Relaxed point defects in Ni6Pt5 (P1)

Each is one defect in a periodic cell, named by the atoms that it adds and removes. Nearby atoms may have rearranged, and its site needn't be the most stable one. Unless it was free, the lattice is the bulk crystal's, which may come from another functional.

One interstitial H atom (HNi24Pt20, net moment 27.3 μB), relaxed in r2SCAN with the lattice free:
45
Lattice="5.3581 -5.9071 0.0018 0.7108 7.9346 -5.3998 6.7316 3.8341 5.3553" pbc="T T T"
Pt 2.933 6.963 -4.459
H 6.158 3.167 -4.354
Pt 4.475 3.684 -3.886
Ni 6.076 0.178 -3.46
Ni 5.264 6.093 -3.476
Ni 2.267 2.704 -2.988
Ni 6.849 2.665 -2.939
Ni 2.958 5.18 -2.508
Ni 7.525 5.164 -2.519
Pt 4.588 1.801 -1.983
Pt 3.781 7.702 -1.997
Ni 6.108 -1.606 -1.529
Ni 5.292 4.285 -1.529
Ni 9.83 4.274 -1.549
Pt 2.294 0.798 -1.075
Pt 6.828 0.794 -1.072
Pt 6.01 6.682 -1.091
Pt 6.754 9.307 -0.559
Pt 3.86 -2.458 -0.529
Pt 3.05 3.44 -0.534
Pt 7.59 3.425 -0.536
Ni 8.273 5.879 -0.063
Ni 4.553 -0.009 -0.039
Ni 3.736 5.892 -0.048
Ni 6.127 -3.39 0.454
Ni 9.814 2.437 0.475
Ni 5.276 2.454 0.483
Ni 8.979 8.344 0.454
Pt 6.76 -0.971 0.93
Pt 5.937 4.916 0.917
Pt 10.464 4.899 0.906
Pt 3.032 1.623 1.482
Pt 7.554 1.612 1.473
Pt 6.73 7.508 1.461
Ni 9.092 -1.868 1.912
Ni 8.272 4.027 1.903
Ni 9.826 0.64 2.375
Ni 5.287 0.651 2.387
Ni 10.52 3.105 2.85
Ni 5.98 3.117 2.853
Pt 7.606 -0.242 3.388
Pt 6.786 5.655 3.368
Ni 8.306 2.226 3.835
Pt 9.837 -1.263 4.294
Ni 6.756 3.777 5.25
